Relaxed point defects in TiNbC2 (R-3m)

Each is one defect in a periodic cell, named by the atoms that it adds and removes. Nearby atoms may have rearranged, and its site needn't be the most stable one. Unless it was free, the lattice is the bulk crystal's, which may come from another functional.

Sb in place of one Ti atom (C30Nb15SbTi14), relaxed in r2SCAN:
60
Lattice="4.6795 -6.304 -5.0814 3.1197 -7.2046 5.0814 -7.7992 -0.9006 -5.0814" pbc="T T T"
Nb -1.544 -8.114 -7.562
Nb -3.121 -5.374 -7.565
C -1.557 -9.913 -6.322
C -3.121 -7.205 -6.315
C 0.009 -7.204 -6.319
C -4.687 -4.499 -6.32
Ti 1.578 -11.668 -5.076
Ti 0.002 -9.002 -5.074
Ti -4.676 -6.303 -5.083
Ti -1.554 -6.3 -5.069
Ti 1.514 -6.303 -5.081
Ti -6.216 -3.639 -5.08
Ti -3.113 -3.603 -5.081
C 1.574 -13.499 -3.814
C 0.004 -10.815 -3.841
C 3.119 -10.806 -3.838
C -1.553 -8.109 -3.845
C 1.568 -8.105 -3.839
C 4.677 -8.123 -3.81
C -3.121 -5.4 -3.845
C 0.004 -5.406 -3.839
C 3.11 -5.398 -3.809
C -4.687 -2.697 -3.84
C -1.566 -2.703 -3.847
Nb -1.538 -9.913 -2.556
Nb -3.087 -7.192 -2.589
Nb -4.669 -4.484 -2.556
Nb -3.132 -1.817 -2.559
Nb 3.132 -12.593 -2.522
Nb 1.553 -9.9 -2.534
Nb 4.669 -9.925 -2.525
Nb 0 -7.205 -2.541
Nb 3.087 -7.217 -2.492
Nb -1.553 -4.509 -2.548
Nb 1.538 -4.496 -2.526
C -3.11 -9.012 -1.272
C -4.677 -6.286 -1.271
C -1.574 -0.91 -1.267
C 1.566 -11.706 -1.234
C 4.687 -11.712 -1.242
C -0.004 -9.003 -1.242
C 3.121 -9.009 -1.236
C -1.568 -6.305 -1.242
C 1.553 -6.301 -1.237
C -3.119 -3.603 -1.244
C -0.004 -3.595 -1.24
Ti 3.113 -10.806 -0.001
Ti 6.216 -10.771 -0.002
Ti -1.514 -8.106 -0.001
Ti 1.554 -8.109 -0.013
Ti 4.676 -8.106 0.002
Ti -0.002 -5.407 -0.008
Ti -1.578 -2.742 -0.005
Sb 0 0 0
C 4.687 -9.91 1.239
C -0.009 -7.205 1.238
C 3.121 -7.204 1.233
C 1.557 -4.496 1.241
Nb 3.121 -9.035 2.484
Nb 1.544 -6.296 2.48

Sb in place of one Nb atom (C30Nb14SbTi15), relaxed in r2SCAN:
60
Lattice="4.6795 -6.304 -5.0814 3.1197 -7.2046 5.0814 -7.7992 -0.9006 -5.0814" pbc="T T T"
Nb -1.565 -8.102 -7.622
Nb -3.114 -5.406 -7.622
C -1.563 -9.904 -6.316
C -3.12 -7.203 -6.31
C -0.003 -7.204 -6.321
C -4.678 -4.505 -6.318
Ti 1.561 -11.686 -5.058
Ti 0.024 -9.016 -5.096
Ti 3.117 -9.002 -5.075
Ti -1.536 -6.292 -5.1
Ti 1.56 -6.304 -5.081
Ti 4.656 -6.316 -5.063
Ti -3.115 -3.578 -5.093
C 1.56 -13.51 -3.853
C 0.003 -10.81 -3.847
C 3.122 -10.81 -3.844
C -1.544 -8.113 -3.837
C 1.563 -8.107 -3.846
C 4.682 -8.103 -3.841
C -3.119 -5.386 -3.835
C -0.002 -5.404 -3.84
C 3.123 -5.404 -3.841
C -4.681 -2.699 -3.845
C -1.567 -2.698 -3.847
Nb 3.121 -12.607 -2.543
Nb -1.533 -9.938 -2.54
Nb 1.571 -9.911 -2.543
Nb 4.669 -9.902 -2.538
Sb -3.12 -7.205 -2.541
Nb 0.041 -7.207 -2.543
Nb 3.118 -7.205 -2.539
Nb -4.706 -4.472 -2.542
Nb -1.545 -4.465 -2.537
Nb 1.564 -4.509 -2.544
Nb -3.124 -1.795 -2.538
C 1.558 -11.709 -1.24
C 4.676 -11.706 -1.235
C -3.12 -9.024 -1.246
C 0.001 -9.007 -1.238
C 3.117 -9.003 -1.238
C -4.695 -6.297 -1.244
C -1.546 -6.297 -1.248
C 1.562 -6.303 -1.236
C -3.12 -3.603 -1.241
C 0.008 -3.606 -1.234
C -1.558 -0.9 -1.242
Ti 3.122 -10.811 -0.006
Ti 6.215 -10.796 0.014
Ti -1.548 -8.112 0.021
Ti 1.54 -8.121 -0.014
Ti 4.678 -8.126 -0.023
Ti 0.02 -5.387 0.014
Ti 3.108 -5.397 -0.021
Ti 1.555 -2.726 0.012
C 4.68 -9.906 1.241
C -0.002 -7.205 1.236
C 3.106 -7.212 1.248
C 1.558 -4.502 1.238
Nb 3.104 -9.044 2.537
Nb 1.519 -6.301 2.543

Sb in place of one C atom (C29Nb15SbTi15), relaxed in r2SCAN:
60
Lattice="4.6795 -6.304 -5.0814 3.1197 -7.2046 5.0814 -7.7992 -0.9006 -5.0814" pbc="T T T"
Nb -1.415 -8.177 -7.773
Nb -3.103 -5.244 -7.787
C -1.565 -9.924 -6.328
C 0.018 -7.191 -6.337
C -4.678 -4.488 -6.308
Sb -3.122 -7.201 -6.152
Ti -0.002 -9.004 -5.084
Ti 1.594 -6.298 -5.123
Ti -3.112 -3.601 -5.074
Ti -1.297 -6.156 -4.951
C 1.569 -13.504 -3.869
C -0.004 -10.758 -3.889
C 1.515 -8.124 -3.888
C 4.674 -8.105 -3.861
C 3.124 -5.405 -3.861
C -4.631 -2.723 -3.887
C 3.11 -10.806 -3.849
C -1.553 -8.108 -3.832
C -3.111 -5.393 -3.833
C 0.068 -5.368 -3.785
C -1.554 -2.706 -3.837
Nb 2.988 -7.294 -2.703
Nb 3.134 -12.606 -2.553
Nb -3.12 -7.204 -2.555
Nb -1.563 -9.901 -2.511
Nb 1.571 -9.912 -2.535
Nb 4.663 -9.912 -2.537
Nb -0.009 -7.202 -2.503
Nb -4.67 -4.504 -2.518
Nb -1.563 -4.488 -2.512
Nb 1.563 -4.505 -2.512
Nb -3.102 -1.798 -2.542
C -3.12 -9 -1.253
C -4.676 -6.307 -1.257
C 1.583 -11.7 -1.249
C 4.683 -11.712 -1.244
C 0.002 -9.006 -1.245
C 3.102 -9.018 -1.23
C -1.567 -6.307 -1.245
C 1.542 -6.313 -1.22
C -3.121 -3.602 -1.249
C -0.011 -3.596 -1.233
C -1.558 -0.9 -1.25
Ti 3.12 -10.809 0
Ti 6.247 -10.838 -0.033
Ti -1.543 -8.09 -0.015
Ti 1.553 -8.105 0.007
Ti -3.096 -5.397 -0.028
Ti -0.046 -5.401 0.007
Ti -1.561 -2.722 -0.031
Ti 1.528 -2.682 -0.021
Ti 4.674 -8.403 0.133
Ti 2.852 -5.259 0.133
C 0 -7.209 1.236
C 4.684 -9.984 1.297
C 3.106 -7.214 1.253
C 1.486 -4.462 1.291
Nb 1.543 -6.314 2.544
Nb 3.093 -9.009 2.559
Ti 3.121 -7.203 5.055
